Relaxed structures: Ima2 Ca2Al2O5(010) on Pnma YAlO3(100)

1 cell of Ca2Al2O5(010) on 2 of YAlO3(100), with [001] along [001]; the film is strained by +2.4% and −0.9% in the plane and −0.8% along its normal. The learned potential PET-MAD placed the film on the substrate, for up to three pairs of terminations. DFT then relaxed up to 6 Å on each side of the interface, with the rest of the substrate held and the rest of the film rigid, and the same atoms of each slab alone.

The interface (56 Al, 28 Ca, 154 O and 28 Y atoms), relaxed in r2SCAN+rVV10:
266
Lattice="5.168 0 0 0 14.7174 0 0 0 50.4" pbc="T T F"
O 3.518 3.56 6.949
O 3.518 10.919 6.949
O 3.519 0.122 6.951
O 3.519 7.481 6.951
Y 2.726 5.521 7.604
Y 2.726 12.88 7.604
O 0.43 1.84 7.671
O 0.43 9.199 7.671
O 4.953 5.519 7.876
O 4.953 12.878 7.876
Al 5.046 0.093 7.952
Y 2.62 1.843 8.03
Al 5.045 3.587 7.951
Al 5.046 7.452 7.952
Y 2.62 9.201 8.03
Al 5.045 10.945 7.951
O 1.501 3.975 8.909
O 1.502 7.061 8.91
O 1.501 11.334 8.909
O 1.502 14.42 8.91
O 4.131 0.306 9.508
O 4.129 3.371 9.506
O 4.131 7.665 9.508
O 4.129 10.73 9.506
Y 0.118 5.519 10.219
Y 0.118 12.878 10.219
O 2.152 1.839 10.398
O 2.152 9.198 10.398
Al 2.581 0.017 10.508
Al 2.581 3.662 10.509
Al 2.581 7.375 10.508
Al 2.581 11.021 10.509
O 3.006 5.519 10.592
O 3.006 12.877 10.592
Y 5.117 1.84 10.836
Y 5.117 9.199 10.836
O 1.078 4.005 11.631
O 1.078 7.032 11.632
O 1.078 11.364 11.631
O 1.078 14.391 11.632
O 3.65 0.322 12.091
O 3.65 3.357 12.091
O 3.65 7.681 12.091
O 3.65 10.716 12.091
Y 2.523 5.519 12.912
Y 2.523 12.878 12.912
O 0.429 1.84 13.077
O 0.429 9.198 13.077
Al 0 0 13.189
Al 0 3.679 13.189
Al 0 7.359 13.189
Al 0 11.038 13.189
O 4.739 5.519 13.3
O 4.739 12.878 13.3
Y 2.645 1.84 13.465
Y 2.645 9.198 13.465
O 1.518 4.001 14.286
O 1.518 7.037 14.286
O 1.518 11.36 14.286
O 1.518 14.395 14.286
O 4.102 0.322 14.745
O 4.102 3.357 14.745
O 4.102 7.681 14.745
O 4.102 10.716 14.745
Y 0.061 5.519 15.566
Y 0.061 12.878 15.566
O 2.155 1.84 15.731
O 2.155 9.198 15.731
Al 2.584 0 15.843
Al 2.584 3.679 15.843
Al 2.584 7.359 15.843
Al 2.584 11.038 15.843
O 3.013 5.519 15.954
O 3.013 12.878 15.954
Y 5.107 1.84 16.119
Y 5.107 9.198 16.119
O 1.066 4.001 16.941
O 1.066 7.037 16.941
O 1.066 11.36 16.941
O 1.066 14.395 16.941
O 3.65 0.322 17.399
O 3.65 3.357 17.399
O 3.65 7.681 17.399
O 3.65 10.716 17.399
Y 2.523 5.519 18.22
Y 2.523 12.878 18.22
O 0.429 1.84 18.386
O 0.429 9.198 18.386
Al 0 0 18.497
Al 0 3.679 18.497
Al 0 7.359 18.497
Al 0 11.038 18.497
O 4.739 5.519 18.608
O 4.739 12.878 18.608
Y 2.645 1.84 18.773
Y 2.645 9.198 18.773
O 1.523 3.987 19.574
O 1.506 7.052 19.601
O 1.529 11.366 19.592
O 1.513 14.376 19.611
O 4.103 0.301 20.038
O 4.096 3.357 20.044
O 4.092 7.701 20.024
O 4.113 10.719 20.082
Y 0.053 5.511 20.929
Y 0.064 12.895 20.869
O 2.164 1.806 21.048
Al 2.581 3.669 21.136
Al 2.589 7.365 21.107
O 2.166 9.221 21.067
O 2.982 5.525 21.234
Al 2.596 11.064 21.173
Al 2.593 14.676 21.156
O 3.028 12.858 21.315
Y 5.105 1.846 21.405
Y 5.088 9.181 21.425
O 1.073 3.95 22.168
O 1.062 11.317 22.207
O 1.117 7.145 22.278
O 1.093 14.365 22.309
O 3.679 0.286 22.644
O 3.685 7.668 22.605
O 3.648 3.338 22.682
O 3.639 10.722 22.827
Y 2.568 5.582 23.506
O 4.806 5.476 23.634
O 0.374 1.856 23.66
Al 0.107 11.085 23.692
Y 2.541 12.935 23.74
Al 5.129 0.001 23.803
Al 0.031 3.704 23.766
Al 5.111 7.261 23.785
O 0.225 9.209 23.855
Y 2.596 1.785 23.953
Y 2.507 9.064 23.964
O 4.782 12.81 23.999
O 1.647 3.919 24.711
O 1.549 11.17 24.862
O 1.399 7.09 24.96
O 1.395 14.631 24.98
O 3.908 0.327 25.178
O 3.913 7.317 25.166
O 4.301 3.541 25.425
Al 2.701 3.75 26.103
O 2.57 9.257 26.182
O 2.798 12.831 26.209
Ca 5.141 13.105 26.343
Ca 0.015 5.649 26.384
Ca 5.165 8.905 26.381
Al 2.601 14.629 26.439
Ca 0.026 1.661 26.498
Al 2.6 7.316 26.456
Al 2.63 11.063 26.504
O 2.346 2.114 26.627
O 2.61 5.34 26.773
O 4.433 10.978 27.001
O 1.248 7.459 27.707
O 1.256 14.575 27.715
O 3.852 7.48 27.788
O 3.851 14.692 27.771
O 1.846 11.069 28.129
Al 0.125 11.04 28.568
O 5.107 5.264 28.742
O 5.09 2.114 28.767
Ca 2.576 1.571 28.939
Ca 2.603 5.801 29
Al 5.146 7.297 29.046
Al 5.136 0.023 29.053
Ca 2.581 9.005 29.1
Ca 2.585 13.092 29.108
O 5.046 9.473 29.313
O 5.007 12.631 29.271
Al 0.254 3.69 29.441
O 2.017 3.683 29.73
O 1.275 0.123 30.358
O 3.866 0.147 30.406
O 1.282 7.237 30.36
O 3.877 7.212 30.413
O 4.585 3.684 31.006
Al 2.822 3.684 31.312
O 2.496 9.443 31.438
O 2.497 12.641 31.434
Ca 0.005 8.942 31.589
Ca 0.006 13.143 31.59
Al 2.562 0.004 31.705
Al 2.562 7.364 31.706
Ca 0.006 1.583 31.82
Ca 0.006 5.785 31.821
O 2.495 2.085 31.974
O 2.497 5.282 31.976
Al 2.822 11.042 32.099
O 4.585 11.043 32.405
O 3.861 7.494 33.032
O 3.861 14.591 33.032
O 1.276 7.494 33.052
O 1.277 14.591 33.053
O 2.001 11.043 33.679
Al 0.238 11.043 33.985
O 5.08 2.084 34.11
O 5.08 5.282 34.107
Ca 2.589 1.583 34.262
Ca 2.59 5.784 34.263
Al 5.146 0.005 34.379
Al 5.146 7.362 34.378
Ca 2.59 8.941 34.493
Ca 2.59 13.143 34.494
O 5.079 9.444 34.647
O 5.081 12.641 34.65
Al 0.238 3.684 34.772
O 2.001 3.684 35.078
O 1.277 0.135 35.705
O 3.86 0.135 35.725
O 1.277 7.232 35.705
O 3.861 7.232 35.725
O 4.585 3.684 36.352
Al 2.822 3.684 36.658
O 2.496 9.443 36.783
O 2.497 12.641 36.78
Ca 0.005 8.942 36.935
Ca 0.006 13.143 36.936
Al 2.562 0.004 37.051
Al 2.562 7.364 37.052
Ca 0.006 1.583 37.166
Ca 0.006 5.785 37.167
O 2.495 2.085 37.32
O 2.497 5.282 37.322
Al 2.822 11.042 37.445
O 4.585 11.043 37.75
O 3.889 7.501 38.322
O 3.889 14.584 38.321
O 1.304 7.493 38.449
O 1.305 14.59 38.451
O 1.988 11.044 39.032
O 5.097 2.111 39.423
O 5.095 5.26 39.419
Al 0.219 11.044 39.354
Ca 2.573 1.631 39.549
Ca 2.574 5.741 39.551
Al 5.138 7.388 39.72
Al 5.136 14.688 39.719
Ca 2.571 8.948 39.888
Ca 2.569 13.135 39.893
O 5.046 9.436 40.014
O 5.046 12.654 40.013
Al 0.22 3.687 40.125
O 1.986 3.687 40.417
O 3.802 0.23 40.884
O 3.802 7.141 40.885
O 1.216 0.133 41.236
O 1.216 7.227 41.228
O 4.536 3.687 41.727
Al 2.755 3.689 42.02
O 2.327 9.486 42.168
O 2.316 12.562 42.156
Al 2.733 0.273 42.285
Al 2.733 7.113 42.287
Ca 5.164 9.031 42.396
Ca 5.161 13.048 42.399
Ca 0.005 1.612 42.563
O 2.371 2.087 42.646
Ca 0.006 5.759 42.573
Al 2.91 11.03 42.639
O 2.373 5.288 42.651
O 4.55 11.038 43.071
O 3.995 7.392 43.46
O 3.988 14.692 43.46

The strained slab of Ima2 Ca2Al2O5(010) alone (28 Al, 28 Ca and 70 O atoms), relaxed in r2SCAN+rVV10:
126
Lattice="5.168 0 0 0 14.7174 0 0 0 32" pbc="T T F"
O 4.091 0.001 6.92
O 3.926 7.296 6.943
O 4.527 3.593 7.29
Al 2.9 3.47 7.722
O 2.362 9.506 7.701
O 2.406 12.697 7.745
Ca 0.01 8.961 7.755
Ca 0.034 13.11 7.829
Ca 0.036 1.614 8
Ca 5.147 5.608 7.959
O 2.394 1.858 8.099
Al 2.728 7.757 8.098
Al 2.768 14.58 8.077
O 2.18 4.878 8.326
Al 2.769 11.095 8.352
O 4.55 11.02 8.643
O 1.212 7.449 9.046
O 1.233 14.562 9.218
O 3.783 7.643 9.501
O 3.815 14.523 9.501
O 2.001 11.052 9.956
Al 0.232 11.038 10.244
O 5.049 2.108 10.347
O 5.025 5.319 10.369
Ca 2.546 5.753 10.43
Ca 2.58 1.571 10.532
Al 5.153 -0.001 10.661
Al 5.118 7.33 10.661
Ca 2.574 13.112 10.813
Ca 2.566 9.009 10.865
Al 0.218 3.703 11.025
O 5.136 9.461 10.954
O 5.089 12.607 10.955
O 1.985 3.687 11.356
O 1.304 0.135 11.943
O 1.314 7.233 11.899
O 3.894 0.145 12.056
O 3.894 7.242 12.064
O 4.587 3.686 12.632
Al 2.824 3.686 12.938
O 2.498 9.444 13.064
O 2.498 12.643 13.06
Ca 0.007 8.944 13.215
Ca 0.008 13.145 13.216
Al 2.564 0.005 13.331
Al 2.564 7.366 13.332
Ca 0.007 1.584 13.447
Ca 0.008 5.787 13.447
O 2.496 2.087 13.6
O 2.499 5.284 13.602
Al 2.824 11.044 13.725
O 4.587 11.044 14.031
O 1.277 7.496 14.678
O 3.862 7.495 14.658
O 1.279 14.592 14.678
O 3.862 14.593 14.658
O 2.002 11.044 15.305
Al 0.24 11.044 15.611
O 5.082 2.086 15.737
O 5.082 5.284 15.733
Ca 2.591 1.585 15.888
Ca 2.592 5.786 15.889
Al 5.148 0.007 16.005
Al 5.148 7.364 16.004
Ca 2.591 8.943 16.119
Ca 2.592 13.145 16.12
O 5.08 9.446 16.273
O 5.083 12.643 16.276
Al 0.24 3.685 16.398
O 2.002 3.686 16.703
O 1.278 0.137 17.331
O 1.278 7.234 17.331
O 3.861 0.137 17.351
O 3.863 7.234 17.351
O 4.587 3.686 17.978
Al 2.824 3.686 18.284
O 2.498 9.444 18.41
O 2.498 12.643 18.406
Ca 0.007 8.944 18.561
Ca 0.008 13.145 18.562
Al 2.564 0.005 18.677
Al 2.564 7.366 18.678
Ca 0.007 1.584 18.792
Ca 0.008 5.787 18.793
O 2.496 2.087 18.946
O 2.499 5.284 18.948
Al 2.824 11.044 19.071
O 4.587 11.044 19.376
O 3.891 7.503 19.948
O 3.89 14.585 19.947
O 1.306 7.495 20.075
O 1.307 14.592 20.077
O 1.989 11.046 20.657
O 5.099 2.113 21.049
O 5.096 5.262 21.046
Al 0.221 11.046 20.98
Ca 2.575 1.633 21.175
Ca 2.575 5.742 21.177
Al 5.139 7.39 21.346
Al 5.138 14.689 21.345
Ca 2.573 8.95 21.514
Ca 2.571 13.137 21.52
O 5.047 9.438 21.64
O 5.048 12.656 21.639
Al 0.222 3.688 21.752
O 1.987 3.689 22.043
O 3.804 0.232 22.51
O 3.804 7.143 22.511
O 1.218 0.135 22.862
O 1.218 7.229 22.854
O 4.538 3.689 23.353
Al 2.757 3.691 23.646
O 2.329 9.487 23.794
O 2.317 12.564 23.782
Al 2.734 0.275 23.911
Al 2.735 7.114 23.913
Ca 5.166 9.033 24.022
Ca 5.163 13.05 24.025
Ca 0.006 1.613 24.189
Ca 0.008 5.761 24.199
O 2.373 2.089 24.272
O 2.375 5.29 24.277
Al 2.911 11.031 24.265
O 4.552 11.04 24.697
O 3.996 7.394 25.086
O 3.99 14.694 25.086
